Relaxed structures: P-3m1 HfTe2(0001) on Pm-3m TaIr3(111)

7 cells of HfTe2(0001) on 4 of TaIr3(111), with [41-50] along [10-1]; the film is strained by +4.8% and +4.8% in the plane and −4.0% along its normal. The learned potential PET-MAD placed the film on the substrate, for up to three pairs of terminations. DFT then relaxed up to 6 Å on each side of the interface, with the rest of the substrate held and the rest of the film rigid, and the same atoms of each slab alone.

The interface (14 Hf, 72 Ir, 24 Ta and 28 Te atoms), relaxed in r2SCAN+rVV10:
138
Lattice="10.9913 0 0 -5.4956 9.5187 0 0 0 38.4" pbc="T T F"
Ir 0.002 1.607 7.49
Ta 2.748 1.584 7.528
Ir 5.498 1.607 7.49
Ta 8.244 1.584 7.528
Ir -1.356 3.953 7.492
Ir 1.356 3.952 7.491
Ir 4.14 3.953 7.492
Ir 6.851 3.952 7.491
Ta 0 6.343 7.528
Ta 5.496 6.343 7.528
Ir -2.746 6.366 7.49
Ir 2.75 6.366 7.49
Ir -4.104 8.712 7.492
Ir -1.392 8.712 7.491
Ir 1.392 8.712 7.492
Ir 4.103 8.712 7.491
Ta -0.002 3.174 9.619
Ta 5.494 3.174 9.619
Ta -2.75 7.934 9.619
Ta 2.746 7.934 9.619
Ir 1.374 0.795 9.692
Ir 4.121 0.792 9.69
Ir 6.87 0.795 9.692
Ir 9.616 0.792 9.69
Ir 2.749 3.173 9.69
Ir 8.244 3.173 9.69
Ir -1.374 5.554 9.692
Ir 1.373 5.552 9.69
Ir 4.122 5.554 9.692
Ir 6.869 5.552 9.69
Ir 0.001 7.932 9.69
Ir 5.496 7.932 9.69
Ta 0 0 11.938
Ir 2.748 0 11.938
Ta 5.496 0 11.938
Ir 8.243 0 11.938
Ir -1.374 2.38 11.938
Ir 1.374 2.38 11.938
Ir 4.122 2.38 11.938
Ir 6.87 2.38 11.938
Ta -2.748 4.759 11.938
Ir 0 4.759 11.938
Ta 2.748 4.759 11.938
Ir 5.496 4.759 11.938
Ir -4.122 7.139 11.938
Ir -1.374 7.139 11.938
Ir 1.374 7.139 11.938
Ir 4.122 7.139 11.938
Ta 2.746 1.584 14.126
Ta 8.246 1.59 14.126
Ta 0.005 6.342 14.126
Ta 5.498 6.344 14.141
Ir -0.001 1.584 14.179
Ir 5.494 1.594 14.187
Ir -1.373 3.965 14.18
Ir 1.378 3.965 14.18
Ir 4.123 3.968 14.185
Ir 6.863 3.966 14.187
Ir -2.749 6.346 14.184
Ir 2.755 6.35 14.188
Ir -4.12 8.718 14.187
Ir -1.376 8.721 14.184
Ir 1.383 8.725 14.186
Ir 4.124 8.723 14.185
Ir 1.364 0.788 16.419
Ir 4.122 0.785 16.407
Ir 6.862 0.802 16.414
Ir 9.636 0.787 16.416
Ir 2.746 3.194 16.421
Ir 8.246 3.187 16.42
Ir -1.389 5.54 16.415
Ir 1.383 5.546 16.416
Ir 0.009 7.937 16.409
Ta 0.002 3.174 16.474
Ta 5.488 3.16 16.463
Ir 4.127 5.548 16.464
Ir 6.872 5.56 16.462
Ta -2.727 7.93 16.456
Ir 5.487 7.93 16.465
Ta 2.74 7.95 16.459
Ta 0 0.028 18.583
Ta 5.499 0 18.581
Ir 8.244 -0.001 18.586
Ir 1.382 2.368 18.601
Ir 4.124 2.377 18.587
Ir 6.842 2.381 18.61
Ir 9.609 2.376 18.602
Ta -2.717 4.745 18.582
Ta 2.727 4.74 18.585
Ir 0.003 4.77 18.605
Ir -1.372 7.138 18.581
Ir 1.385 7.161 18.602
Ir -2.73 9.494 18.601
Ir -4.103 7.104 18.75
Ir 5.454 4.764 18.753
Ir 4.148 7.172 18.75
Hf 5.483 6.383 20.938
Te 6.407 3.545 20.999
Te 2.581 6.973 20.979
Te -3.438 8.51 20.98
Te 9.495 1.389 21.08
Te 2.358 2.75 21.076
Te -0.764 5.352 21.104
Te 0.025 9.516 21.419
Hf 0.737 0.996 22.816
Hf 8.806 3.64 22.886
Hf 1.563 4.83 22.873
Hf 2.453 9.256 22.942
Hf 4.527 2.211 22.967
Hf -1.401 7.507 22.96
Te 4.892 8.32 23.94
Te 4.046 4.691 24.133
Te -3.265 5.851 24.188
Te 3.074 0.302 24.467
Te 7.024 1.924 24.477
Te 0.981 7.224 24.465
Te 0.041 3.124 24.588
Te 9.455 1.327 27.673
Te 2.389 2.687 27.673
Te 6.314 4.047 27.673
Te -0.751 5.407 27.673
Te 3.174 6.767 27.673
Te -3.892 8.127 27.673
Te 0.034 9.486 27.673
Hf 0.826 0.873 29.325
Hf 4.751 2.232 29.325
Hf 8.677 3.592 29.325
Hf 1.611 4.952 29.325
Hf 5.536 6.312 29.325
Hf -1.529 7.672 29.325
Hf 2.396 9.031 29.325
Te 3.174 0.421 30.983
Te 7.099 1.781 30.983
Te 0.034 3.141 30.983
Te 3.959 4.501 30.983
Te -3.107 5.861 30.983
Te 0.819 7.221 30.983
Te 4.744 8.58 30.983

The strained slab of P-3m1 HfTe2(0001) alone (14 Hf and 28 Te atoms), relaxed in r2SCAN+rVV10:
42
Lattice="10.9913 0 0 -5.4956 9.5187 0 0 0 23.04" pbc="T T F"
Te 9.44 1.331 6.563
Te 2.374 2.69 6.562
Te 6.3 4.05 6.563
Te -0.766 5.41 6.563
Te 3.159 6.77 6.563
Te -3.906 8.13 6.563
Te 0.019 9.49 6.562
Hf 0.804 0.875 8.229
Hf 4.729 2.235 8.229
Hf 8.655 3.595 8.23
Hf 1.589 4.954 8.229
Hf 5.515 6.314 8.229
Hf -1.551 7.674 8.23
Hf 2.374 9.034 8.23
Te 3.158 0.421 9.893
Te 7.083 1.782 9.894
Te 0.018 3.141 9.894
Te 3.943 4.501 9.894
Te -3.123 5.861 9.894
Te 0.803 7.22 9.893
Te 4.728 8.58 9.894
Te 9.444 1.33 13.141
Te 2.378 2.69 13.141
Te 6.304 4.05 13.141
Te -0.762 5.41 13.141
Te 3.163 6.769 13.141
Te -3.903 8.129 13.141
Te 0.023 9.489 13.141
Hf 0.815 0.875 14.793
Hf 4.74 2.235 14.793
Hf 8.666 3.595 14.793
Hf 1.6 4.955 14.793
Hf 5.525 6.314 14.793
Hf -1.54 7.674 14.793
Hf 2.385 9.034 14.793
Te 3.163 0.424 16.45
Te 7.088 1.784 16.45
Te 0.023 3.144 16.45
Te 3.948 4.504 16.45
Te -3.118 5.863 16.45
Te 0.808 7.223 16.45
Te 4.733 8.583 16.45
